Relaxed structures from a DFT study of perovskite BaSnO3; (001) film at +2% biaxial strain

They can include metastable forms, forms that only their symmetry keeps from distorting, and reference structures, such as a clean host or a free molecule. Many lattices were held, and may come from another functional. Learned potentials proposed many of the starting structures, and made any amorphous part.

A crystal, started in the perovskite structure (BaSnO3), relaxed in PBEsol while clamped as a (001) film:
{"group": "P4/mmm", "cell": {"a": 4.205, "c": 4.076}, "sites": [["Ba", "1a", 0, 0, 0], ["O", "1c", 0.5, 0.5, 0], ["O", "2e", 0, 0.5, 0.5], ["Sn", "1d", 0.5, 0.5, 0.5]]}

A crystal, started in the perovskite structure (BaSnO3), relaxed in PBEsol while clamped as a (001) film:
{"group": "Fmmm", "cell": {"a": 8.138, "b": 8.41, "c": 8.41}, "sites": [["Ba", "8h", 0, 0.249, 0.5], ["O", "8f", 0.25, 0.25, 0.25], ["O", "8g", 0.2287, 0, 0], ["O", "8i", 0, 0, 0.2734], ["Sn", "8d", 0.25, 0, 0.25]]}

A crystal, started in the perovskite structure (BaSnO3), relaxed in r2SCAN+rVV10 while clamped as a (001) film:
{"group": "P4/mmm", "cell": {"a": 4.203, "c": 4.074}, "sites": [["Ba", "1a", 0, 0, 0], ["O", "1c", 0.5, 0.5, 0], ["O", "2e", 0, 0.5, 0.5], ["Sn", "1d", 0.5, 0.5, 0.5]]}

A crystal, started in the perovskite structure (BaSnO3), relaxed in LDA while clamped as a (001) film:
{"group": "Fmmm", "cell": {"a": 8.066, "b": 8.334, "c": 8.334}, "sites": [["Ba", "8h", 0, 0.249, 0.5], ["O", "8f", 0.25, 0.25, 0.25], ["O", "8g", 0.2305, 0, 0], ["O", "8i", 0, 0, 0.2715], ["Sn", "8d", 0.25, 0, 0.25]]}
